Relaxed surfaces of MgSc2Si2O8 (P21/c)

Miller indices refer to the conventional cell with roughly a = 6.0 Å, b = 4.9 Å, c = 10.4 Å, beta = 91.2°. A slab's termination, or an adsorbate's site, needn't be the most stable one. Unless it was free, the lattice is the bulk crystal's, which may come from another functional.

A (013) slab (8 Mg, 64 O, 16 Sc and 16 Si atoms), relaxed in r2SCAN:
104
Lattice="5.9839 0 0 -0.0812 17.9486 0 0 0 28.1602" pbc="T T F"
O 4.953 1.301 7.92
O 4.728 9.956 8.509
O 4.59 12.77 8.59
Si 4.676 2.435 9.006
O 0.065 6.761 9.145
O 3.348 3.458 9.164
O 5.837 3.633 9.171
O 2.816 6.41 9.194
Si 4.564 11.313 9.29
Mg 5.273 17.797 9.303
Sc 4.494 5.395 9.433
O 0.656 16.303 9.407
Mg 5.606 8.664 9.641
Sc 4.32 14.46 9.557
Si 1.464 6.644 10.042
O 2.357 14.191 10.011
O 4.714 1.469 10.322
Sc 1.585 3.514 10.276
O 3.265 11.367 10.373
O 4.161 16.351 10.378
O 5.796 11.2 10.468
Si 1.147 15.245 10.485
Sc 1.484 12.343 10.593
O -0.031 14.021 10.666
O 1.373 8.024 10.935
O 1.306 5.324 11.028
O 4.565 8.653 11.344
O 4.525 5.859 11.386
O 2.617 2.644 11.92
O 0.139 3.016 12.028
Si 4.311 16.778 11.958
Sc 4.408 10.659 12.081
O 1.311 15.605 12.061
O 5.59 17.799 12.145
Si 4.476 7.276 12.183
Sc 4.434 1.645 12.258
O 3.111 17.821 12.321
O 1.319 12.517 12.564
Mg -0.001 5.002 12.662
Mg 5.913 14.104 12.739
Si 1.422 2.719 13.041
Sc 1.506 8.351 12.999
O 2.616 10.226 13.015
O 4.477 15.534 12.981
O 4.478 12.489 13.077
O 5.781 7.092 13.212
Sc 1.347 17.364 13.161
O 3.259 7.354 13.262
O 0.121 10.147 13.313
Si 1.406 11.203 13.515
O 1.24 1.378 13.911
O 1.467 4.092 13.892
O 4.662 4.735 14.249
O 4.436 2.021 14.268
Si 4.415 12.859 14.645
O 5.7 13.914 14.847
O 2.563 16.707 14.898
O 0.041 16.97 14.948
Sc 4.474 6.697 14.999
Si 4.48 3.394 15.119
O 1.343 11.572 15.083
O 3.205 13.835 15.146
O 1.344 8.527 15.179
Sc 4.316 15.71 15.161
Mg 5.892 9.957 15.421
Mg 5.903 1.111 15.498
O 4.502 11.544 15.597
O 2.711 6.24 15.839
Sc 1.469 4.468 15.902
O 0.232 6.262 16.015
Si 1.346 16.785 15.977
O 5.764 3.097 16.132
O 4.51 8.456 16.099
Sc 1.413 13.402 16.079
O 3.285 3.468 16.24
Si 1.511 7.284 16.202
O 1.377 0.253 16.774
O 1.257 15.408 16.816
O 4.596 0.789 17.133
O 4.449 16.038 17.226
O 5.852 10.041 17.494
Sc 4.338 11.719 17.567
Si 4.674 8.816 17.675
O 0.025 12.861 17.692
O 1.188 4.644 17.839
O 1.66 7.71 17.782
O 2.556 12.694 17.787
Sc 4.317 2.598 17.884
O 3.465 9.87 18.15
Si 4.358 17.417 18.118
Mg 0.215 15.397 18.52
Sc 1.502 9.601 18.604
Sc 1.409 0.718 18.728
O 5.165 7.759 18.753
Mg 0.548 6.264 18.857
Si 1.257 12.748 18.87
O 0.066 2.479 18.989
O 2.555 2.655 18.996
O 5.756 17.3 19.015
O 3.006 17.652 18.966
Si 1.227 3.678 19.155
O 1.232 11.291 19.57
O 1.093 14.105 19.652
O 0.95 4.812 20.24

A (100) slab (4 Mg, 32 O, 8 Sc and 8 Si atoms), relaxed in r2SCAN:
52
Lattice="4.8584 0 0 0 10.4747 0 0 0 26.226" pbc="T T F"
O 0.898 3.208 7.52
O 1.532 8.445 7.52
O 1.614 0.5 8.603
Si 0.262 4.212 8.597
O 0.816 5.738 8.603
Si 2.167 9.449 8.597
Sc 2.296 2.408 8.654
O 3.518 4.119 8.738
Sc 0.133 7.645 8.654
O 3.77 9.356 8.738
O 1.099 3.592 9.968
O 1.33 8.829 9.968
Mg 0.027 0.014 10.085
Mg 2.402 5.252 10.085
O 3.589 1.709 10.296
O 3.699 6.946 10.296
O 1.171 1.122 11.399
O 1.258 6.359 11.399
O 3.926 4.717 11.534
O 3.362 9.954 11.534
Si 2.765 0.983 11.559
Si 4.523 6.22 11.559
Sc 0.013 2.898 11.667
Sc 2.416 8.135 11.667
O 3.349 1.887 12.794
O 3.939 7.124 12.794
O 0.919 3.397 13.432
O 1.51 8.634 13.432
Sc 2.442 2.386 14.559
Sc 4.846 7.623 14.559
O 1.497 0.567 14.692
Si 0.335 4.301 14.666
O 0.932 5.804 14.692
Si 2.094 9.538 14.666
O 3.6 4.162 14.827
O 3.687 9.399 14.827
O 1.16 3.575 15.93
O 1.27 8.812 15.93
Mg 4.831 0.032 16.141
Mg 2.456 5.269 16.141
O 3.528 1.692 16.258
O 3.759 6.929 16.258
O 1.088 1.165 17.488
O 1.341 6.402 17.488
Si 2.692 1.072 17.629
Sc 4.725 2.876 17.572
O 4.043 4.783 17.623
Si 4.596 6.309 17.629
Sc 2.563 8.113 17.572
O 3.245 10.021 17.623
O 3.327 2.076 18.706
O 3.961 7.313 18.706

A (11-1) slab (6 Mg, 48 O, 12 Sc and 12 Si atoms), relaxed in r2SCAN:
78
Lattice="7.7079 0 0 -3.1254 11.1155 0 0 0 25.8664" pbc="T T F"
O 1.199 3.03 7.249
O 1.295 5.716 7.601
Sc 1.495 7.586 7.8
O 0.026 8.852 7.81
Sc 2.638 1.932 8.107
O 4.567 1.601 8.194
Si 1.164 4.245 8.319
O 1.931 0.143 8.613
Si -0.803 9.688 8.934
O 4.343 6.344 9.068
O 2.488 3.69 9.212
O -2.3 9.139 9.273
O -0.081 4.412 9.364
Mg 6.051 5.591 9.523
Si 5.289 1.175 9.579
O 2.071 7.657 9.614
Mg 4.567 10.995 9.557
O 6.845 1.723 9.702
O 2.495 10.665 9.673
Si 3.373 6.822 10.229
O -0.076 9.488 10.404
O 4.349 1.719 10.814
Sc 3.435 3.662 11.019
O 5.472 4.314 11.045
Sc 1.864 9.254 11.044
Sc -0.36 3.108 11.138
O 2.911 5.639 11.247
O -1.417 6.728 11.209
O 3.781 8.019 11.335
Sc -1.935 8.747 11.315
O -2.791 10.682 11.481
O 1.606 2.792 11.728
Si 5.971 5.457 12.172
O 6.701 1.71 12.535
O 1.29 7.912 12.556
Si 7.128 0.155 12.656
O -0.385 4.706 12.667
O 2.499 10.516 12.684
Mg 4.645 1.262 12.933
Mg 3.083 6.82 12.933
Si 2.163 2.37 13.211
O 3.667 3.125 13.183
O -1.157 8.934 13.199
O 2.59 0.815 13.331
O 4.876 5.729 13.311
Si 0.194 8.183 13.694
O 4.559 10.849 14.138
O 1.249 2.959 14.385
O 2.385 5.621 14.531
Sc 0.393 4.894 14.552
O 3.255 8.002 14.62
O -0.126 6.912 14.657
Sc -1.182 10.533 14.728
Sc 4.301 4.386 14.822
O 0.694 9.327 14.822
Sc 2.73 9.978 14.848
O 4.942 0.806 15.053
O 6.242 4.153 15.463
Si 2.792 6.819 15.637
O 2.446 0.802 16.164
O 3.671 2.975 16.194
Si 4.002 1.35 16.287
Mg 1.599 2.646 16.31
O 4.095 5.983 16.253
Mg 0.114 8.049 16.344
O -1.462 9.228 16.502
O 0.757 4.501 16.593
O 3.678 9.951 16.655
O 1.823 7.296 16.798
Si -0.739 3.953 16.932
O -0.348 2.382 17.253
Si 5.002 9.395 17.548
O 4.724 0.924 17.672
Sc 6.653 0.593 17.759
O 6.14 4.788 18.056
Sc 4.67 6.055 18.067
O 4.871 7.924 18.266
O -2.741 10.61 18.617

A (10-2) slab (6 Mg, 48 O, 12 Sc and 12 Si atoms), relaxed in r2SCAN:
78
Lattice="4.8584 0 0 0 15.8431 0 0 0 26.7684" pbc="T T F"
O 1.587 7.128 8.131
O 3.893 1.535 8.219
O 1.11 15.175 8.257
O 2.835 9.414 8.458
Sc 0.074 5.942 8.65
Sc 2.251 13.464 8.731
Mg 2.105 1.127 8.804
O 3.755 4.235 8.771
O 3.771 12.104 8.765
Si 4.434 2.769 9.08
O 1.197 2.858 9.127
Si 2.409 7.982 9.214
Si 2.867 10.803 9.243
O 1.442 11.577 9.26
O 3.806 7.243 9.635
O 3.521 14.881 9.686
Si 0.261 15.154 9.659
O 0.966 5.499 10.268
O 1.052 13.818 10.324
Sc 2.353 4.158 10.536
O 0.935 0.447 10.618
O 3.795 2.502 10.613
O 1.633 8.374 10.627
O 3.454 10.551 10.75
Sc 0.056 12.007 10.787
Mg 0.161 6.945 11.334
Mg 2.407 14.78 11.524
O 3.308 5.362 11.915
O 3.913 13.308 12.046
Sc 4.794 1.673 12.098
O 1.486 3.047 12.129
Sc 2.473 9.474 12.208
O 0.998 11.037 12.252
O 3.673 7.818 12.704
O 3.729 15.76 12.727
Si 2.812 6.407 13.01
O 1.243 6.754 13.074
O 1.253 14.557 13.136
Si 4.518 14.337 13.15
O 3.682 2.603 13.632
Si 2.089 2.823 13.618
O 3.672 10.406 13.694
Si 0.383 10.754 13.759
O 1.3 1.4 14.041
O 1.244 9.342 14.064
O 3.427 6.123 14.517
Sc 0.043 7.686 14.561
O 3.915 14.113 14.64
O 1.484 3.852 14.723
Sc 2.365 15.487 14.67
O 0.878 11.798 14.854
Mg 4.837 2.38 15.244
Mg 2.59 10.215 15.435
Sc 2.486 5.153 15.981
O 1.025 6.609 16.018
O 4.062 8.786 16.142
O 3.364 0.87 16.151
Sc 4.783 13.002 16.233
O 1.365 14.658 16.155
O 3.482 3.343 16.445
O 3.395 11.661 16.5
Si 2.69 2.007 17.11
O 1.092 2.279 17.082
O 1.377 9.918 17.134
O 3.871 5.584 17.508
Si 0.438 6.357 17.525
Si 4.838 9.178 17.555
O 3.626 14.302 17.641
Si 2.004 14.391 17.688
Mg 4.534 0.19 17.964
Sc 4.68 3.696 18.037
O 1.342 5.056 18.004
O 1.326 12.925 17.998
Sc 2.503 11.218 18.118
O 0.405 7.746 18.31
O 3.54 1.985 18.512
O 1.463 15.625 18.549
O 4.016 10.033 18.637

A (111) slab (6 Mg, 48 O, 12 Sc and 12 Si atoms), relaxed in r2SCAN:
78
Lattice="7.7079 0 0 2.9993 11.1502 0 0 0 24.9761" pbc="T T F"
O 8.894 5.171 7.497
O 6.188 1.93 7.623
O 4.18 0.053 7.719
Si 5.714 0.466 7.731
O 7.878 7.68 7.939
O 9.546 10.339 8.129
Si 7.888 6.123 8.302
O 3.744 2.941 8.37
O 6.322 5.631 8.452
O 5.305 8.819 8.599
Sc 5.668 3.672 8.739
Sc 2.209 4.144 8.846
Sc 7.214 9.329 8.775
O 1.06 0.731 9.028
Mg 3.065 1.197 8.982
Sc 3.671 9.829 9.039
Mg 4.806 6.968 9.103
O 7.766 3.305 9.207
O 2.945 7.921 9.358
O 3.829 5.249 9.494
O 8.714 6.063 9.875
Si 0.6 1.995 9.965
O 6.434 10.841 10.25
Si 9.421 7.507 10.285
O 2.097 2.553 10.442
O 8.242 8.617 10.458
O 5.543 3.96 10.875
Si 4.369 5.1 11.041
O 3.999 9.85 11.109
O 7.367 1.593 11.221
O 4.927 6.609 11.288
Si 5.51 10.489 11.508
O 2.194 7.391 11.887
O 3.184 4.606 12.027
O 2.057 0.584 12.43
Sc 2.701 2.53 12.435
O 6.063 9.207 12.366
Mg 0 0 12.488
Sc 6.461 3.045 12.474
Mg 1.5 5.575 12.488
Sc 4.246 8.105 12.502
Sc 8.007 8.62 12.541
O 8.65 10.566 12.546
O 4.644 1.943 12.61
O 7.523 6.544 12.949
O 8.513 3.759 13.089
Si 5.198 0.661 13.468
O 5.78 4.541 13.688
O 3.341 9.557 13.755
O 6.708 1.3 13.867
Si 6.338 6.05 13.935
O 5.164 7.19 14.101
O 2.465 2.533 14.518
O 8.61 8.597 14.534
O 4.273 0.309 14.726
Si 1.286 3.643 14.691
Si 10.108 9.156 15.011
O 1.993 5.087 15.101
O 6.878 5.901 15.482
O 7.762 3.229 15.618
O 2.942 7.845 15.769
Sc 7.036 1.322 15.937
Mg 5.902 4.182 15.873
O 9.647 10.419 15.948
Mg 7.642 9.953 15.994
Sc 8.498 7.006 16.13
Sc 3.494 1.821 16.201
Sc 5.039 7.479 16.237
O 5.402 2.331 16.377
O 4.385 5.519 16.524
O 6.964 8.21 16.606
Si 2.819 5.028 16.674
O 1.161 0.811 16.847
O 2.829 3.47 17.037
Si 4.993 10.685 17.245
O 6.527 11.098 17.257
O 4.519 9.22 17.353
O 1.813 5.979 17.479

A (011) slab (6 Mg, 48 O, 12 Sc and 12 Si atoms), relaxed in r2SCAN with the first 28 atoms held:
78
Lattice="5.9839 0 0 -0.0812 11.5463 0 0 0 28.1222" pbc="T T F"
Mg 5.943 3.729 11.857
Mg 5.903 9.502 11.857
O 0.151 1.647 12.314
O 2.645 1.391 12.438
O 1.259 8.029 12.437
Sc 4.419 0.571 13.047
O 4.481 8.378 13.017
Sc 4.378 6.326 13.085
Si 1.421 1.955 13.368
O 4.603 4.238 13.356
O 1.381 3.57 13.464
O 5.711 10.498 13.742
Si 1.381 7.465 13.935
O 3.217 10.569 14.017
O 2.605 6.391 14.105
Si 4.441 9.494 14.187
O 0.11 6.462 14.381
O 4.522 1.844 14.658
O 1.299 1.176 14.766
Si 4.482 3.458 14.754
Sc 1.443 10.633 15.037
Sc 1.484 4.843 15.075
O 1.34 8.582 15.105
O 3.258 4.022 15.684
O 4.563 8.93 15.685
O 5.752 3.766 15.808
Mg 5.943 1.685 16.265
Mg 5.903 7.458 16.265
Mg 0.099 11.256 7.815
O 0.005 3.49 7.912
O 2.674 3.437 8.011
O 1.339 9.904 7.993
O 4.458 10.364 8.541
Sc 4.35 2.812 8.74
Si 1.323 3.926 8.769
Sc 4.395 8.269 8.922
O 4.477 6.347 9.024
O 5.719 0.942 9.235
O 1.391 5.508 9.151
O 3.213 1.011 9.505
Si 1.416 9.455 9.527
Si 4.353 11.521 9.729
O 2.638 8.405 9.772
O 0.119 8.472 9.981
O 1.21 3.138 10.254
O 4.447 3.897 10.379
Si 4.424 5.509 10.389
Sc 1.491 1.191 10.621
Sc 1.454 6.75 10.64
O 1.303 10.621 10.636
O 4.525 10.959 11.222
O 5.715 5.815 11.417
O 3.23 6.067 11.354
O 0.08 11.192 16.725
O 2.55 10.811 16.799
O 1.174 5.9 16.884
Sc 4.363 10.142 17.361
Sc 4.509 4.328 17.693
Si 1.39 11.451 17.746
O 1.495 1.509 17.754
O 4.715 2.255 17.904
O -0.028 8.592 17.853
O 4.687 6.412 18.318
Si 1.429 5.361 18.412
O 2.686 4.313 18.551
O 3.506 8.741 18.685
O 0.261 4.282 18.865
Si 4.875 7.877 18.946
O 4.298 11.378 18.99
Sc 1.54 8.528 19.196
O 1.303 10.665 19.152
Si 4.484 1.46 19.313
Sc 1.474 2.62 19.39
O 1.576 6.626 19.398
O 3.183 1.961 20.11
O 5.879 1.422 20.217
Mg 5.686 10.819 20.216
O 5.61 8.604 20.262

A (102) slab (6 Mg, 48 O, 12 Sc and 12 Si atoms), relaxed in r2SCAN:
78
Lattice="4.8584 0 0 0 15.9653 0 0 0 25.4191" pbc="T T F"
O 0.962 2.75 7.453
O 1.468 10.732 7.453
O 3.62 4.911 7.648
O 3.668 12.894 7.648
Sc 2.389 6.485 8.064
Sc 0.04 14.468 8.064
O 0.98 0.205 8.359
O 1.449 8.187 8.359
Si 0.356 1.746 8.495
Mg 2.498 3.373 8.49
Si 2.073 9.728 8.495
Mg 4.789 11.355 8.49
O 3.609 1.621 8.659
O 3.679 9.603 8.659
O 1.239 5.17 8.886
O 1.19 13.153 8.886
Si 4.495 5.15 9.016
Si 2.793 13.133 9.016
O 3.926 6.687 9.342
O 3.361 14.67 9.342
Sc 2.449 0.471 9.985
O 1.123 2.125 9.962
Sc 4.838 8.454 9.985
O 1.306 10.108 9.962
O 3.937 4.06 10.057
O 3.35 12.043 10.057
O 0.948 7.265 11.364
O 1.481 15.248 11.364
O 3.579 1.267 11.579
Sc 0.053 3.044 11.555
O 3.708 9.249 11.579
Sc 2.377 11.027 11.555
O 0.944 4.719 12.327
O 1.485 12.702 12.327
Si 0.336 6.23 12.45
Si 2.093 14.212 12.45
O 3.599 6.257 12.626
O 3.688 14.24 12.626
Mg 0 0 12.71
Mg 2.429 7.983 12.71
O 1.17 1.725 12.793
O 1.259 9.708 12.793
Si 2.765 1.753 12.969
Si 4.522 9.736 12.969
O 3.374 3.263 13.092
O 3.914 11.246 13.092
O 1.15 6.716 13.84
O 1.279 14.699 13.84
Sc 2.482 4.939 13.864
Sc 4.806 12.921 13.864
O 3.378 0.717 14.055
O 3.91 8.7 14.055
O 1.508 3.922 15.362
Sc 0.02 7.512 15.434
O 0.921 11.905 15.362
Sc 2.409 15.494 15.434
O 3.552 5.858 15.457
O 3.735 13.84 15.457
O 1.497 1.296 16.077
O 0.932 9.278 16.077
Si 2.066 2.833 16.403
Si 0.363 10.815 16.403
O 3.668 2.813 16.533
O 3.619 10.795 16.533
O 1.179 6.362 16.76
O 1.25 14.345 16.76
Mg 0.069 4.61 16.929
Si 2.786 6.237 16.924
Mg 2.36 12.593 16.929
Si 4.502 14.219 16.924
O 3.409 7.778 17.06
O 3.879 15.761 17.06
Sc 4.818 1.498 17.355
Sc 2.47 9.48 17.355
O 1.19 3.072 17.771
O 1.239 11.054 17.771
O 3.391 5.233 17.966
O 3.897 13.216 17.966

A (010) slab (6 Mg, 48 O, 12 Sc and 12 Si atoms), relaxed in r2SCAN:
78
Lattice="5.9839 0 0 -0.0812 10.4744 0 0 0 29.6135" pbc="T T F"
O -0.007 3.303 7.496
O 2.604 3.28 7.835
O 1.389 5.671 7.99
O 5.56 8.006 8.034
Si 1.24 4.051 8.205
Sc 4.373 3.315 8.583
O 4.494 5.285 8.661
Si 4.792 6.816 8.892
Sc 1.487 7.333 8.897
Mg 5.662 9.869 8.971
O 3.432 7.454 9.543
O 5.833 1.356 9.847
O 0.929 3.95 9.882
O 1.267 9.264 9.892
O 3.381 2.008 10.22
O 5.873 6.862 10.191
O 4.253 9.882 10.352
Si 4.515 0.976 10.777
Sc 1.482 2.283 10.967
Mg 0.01 5.203 11.229
Sc 4.339 8.048 11.361
Si 1.384 9.437 11.489
O 1.482 0.476 12.038
O 2.537 8.474 12.141
O 0.078 8.772 12.33
O 4.706 1.089 12.379
O 0.118 3.483 12.43
O 4.521 6.196 12.361
O 2.623 3.292 12.609
O 1.376 5.69 12.697
Si 1.405 4.164 13.254
Sc 4.379 2.798 13.527
Mg -0.062 10.445 13.569
Sc 1.435 7.516 13.662
Si 4.415 6.091 13.963
O 4.488 4.594 14.558
O 3.199 7.003 14.569
O 5.702 6.842 14.742
O 1.243 9.294 14.761
O 5.742 1.605 14.871
O 1.284 4.057 14.852
O 3.239 1.766 15.044
O 4.448 9.831 15.055
Si 4.456 0.854 15.65
Sc 1.475 2.279 15.951
Mg -0.021 5.208 16.045
Sc 4.338 8.035 16.086
Si 1.365 9.401 16.359
O 1.417 0.453 16.916
O 2.582 8.529 17.004
O 4.666 6.327 17.235
O 0.077 8.72 17.183
O 4.561 0.959 17.253
O 0.119 3.535 17.283
O 2.578 3.237 17.473
O 1.441 5.713 17.575
Si 1.425 4.2 18.125
Sc 4.379 2.811 18.253
Mg -0.03 10.44 18.384
Sc 1.441 7.52 18.646
Si 4.475 6.213 18.837
O 4.294 4.645 19.262
O 5.913 1.625 19.422
O 3.34 7.246 19.393
O 1.307 4.027 19.722
O 0.889 9.188 19.731
O 5.792 6.593 19.766
O 3.473 2.216 20.07
Mg 5.703 4.632 20.642
Si 4.833 1.579 20.721
Sc 1.527 2.096 20.716
O 4.534 0.048 20.952
Sc 4.333 8.552 21.031
Si 1.199 9.288 21.408
O 1.43 0.434 21.624
O 5.6 2.768 21.579
O 2.564 8.517 21.779
O -0.048 8.54 22.117
